La4Te2Se2H3F (Cm)

La4Te2Se2H3F was derived from LuTeH (P-6m2; itself a constructed crystal) by making a 1 + 1 superlattice of Te and Se (0001) planes (on the ordered crystal's own axes), then replacing Lu by La, then replacing 25% of the H by F in an ordered pattern.

The geometry is from HSE06 (our DFT code, 420 eV cutoff) under symmetry constraints. Values from r2SCAN (our DFT code) and the machine-learned potential PET-MAD-S 1.6 follow a separate relaxation.

Computing times, on virtual CPUs of a shared AMD EPYC server
Method | k-points | One run
HSE06 (our DFT code) | 4×4×4 | 2.1 min on 2 CPUs
r2SCAN (our DFT code) | 6×6×6 | 3.5 min on 1 CPU
TASK (VASP) | 6×6×6 | not given
PET-MAD-S 1.6 | n/a | under 1 s on 1 CPU
One run is the wall time to compute the 12-atom cell from scratch, at fixed geometry with those k-points, plus any analysis of its bands, orbitals and charges, which differs between methods. Semilocal runs correct the energies, forces and stresses of HSE06 (our DFT code) for a coarse k-mesh, and a single run's time leaves them out.

Spin-orbit coupling is left out of the properties listed below, though the crystal holds Te. The HSE06 k-mesh is coarse, which can put its gap about 0.05 eV off.

The crystal is monoclinic (Cm). Its primitive cell in fractional coordinates:
a, b, c = 4.174, 7.245, 9.545 Å; α, β, γ = 112.33°, 102.63°, 90°
F 0.4941 0.1589 0.9881
H 0.9969 0.6652 0.9938
H 0.2541 0.9206 0.5082
H 0.7529 0.4204 0.5059
Se 0.8727 0.2118 0.7453
Se 0.3751 0.7027 0.7501
Te 0.626 0.9541 0.252
Te 0.1276 0.4658 0.2551
La 0.9947 0.9922 0.9894
La 0.4941 0.4959 0.9882
La 0.7567 0.7568 0.5134
La 0.2552 0.2555 0.5104

Method | Band gap (eV) | Formation energy (eV/atom) | Volume per atom (Å³) | Bulk modulus (GPa)
HSE06 | 2.23 | −1.964 | 21.62 | n/a
r2SCAN | 1.84 | −2.005 | 21.89 | n/a
PET-MAD-S 1.6 | n/a | −2.000 | 22.05 | 67

At 0 K, HSE06 finds no imaginary vibration at the zone centre. Its HSE06 energy of mixing from La2TeSeH2 and La2TeSeF2 in the P-6m2 structure is +3 meV/atom.